Relaxed structures: Cu2InBS4

In Cu2InBS4, every S atom was replaced by O or Te. Each began in the structure of Cu2InBS4, and the atoms and the lattice relaxed within its symmetry.

Cu2InBS4 (I-4), relaxed in r2SCAN (VASP):
{"group": "I-4", "cell": {"a": 5.22, "c": 10.251}, "sites": [["B", "2c", 0, 0.5, 0.25], ["Cu", "2a", 0, 0, 0], ["Cu", "2d", 0, 0.5, 0.75], ["In", "2b", 0, 0, 0.5], ["S", "8g", 0.2026, 0.2657, 0.1436]]}

Cu2InBS4 (I-4), relaxed in PBEsol (VASP):
{"group": "I-4", "cell": {"a": 5.168, "c": 10.232}, "sites": [["B", "2c", 0, 0.5, 0.25], ["Cu", "2a", 0, 0, 0], ["Cu", "2d", 0, 0.5, 0.75], ["In", "2b", 0, 0, 0.5], ["S", "8g", 0.2024, 0.2627, 0.1442]]}

Cu2InBO4 (I-4), unstable to distortion according to a learned potential, relaxed in PBEsol (VASP):
{"group": "I-4", "cell": {"a": 4.429, "c": 8.626}, "sites": [["B", "2c", 0, 0.5, 0.25], ["Cu", "2a", 0, 0, 0], ["Cu", "2d", 0, 0.5, 0.75], ["In", "2b", 0, 0, 0.5], ["O", "8g", 0.1911, 0.3008, 0.1523]]}

Cu2InBTe4 (I-4), relaxed in PBEsol (VASP):
{"group": "I-4", "cell": {"a": 5.877, "c": 11.697}, "sites": [["B", "2c", 0, 0.5, 0.25], ["Cu", "2a", 0, 0, 0], ["Cu", "2d", 0, 0.5, 0.75], ["In", "2b", 0, 0, 0.5], ["Te", "8g", 0.2101, 0.2517, 0.1404]]}
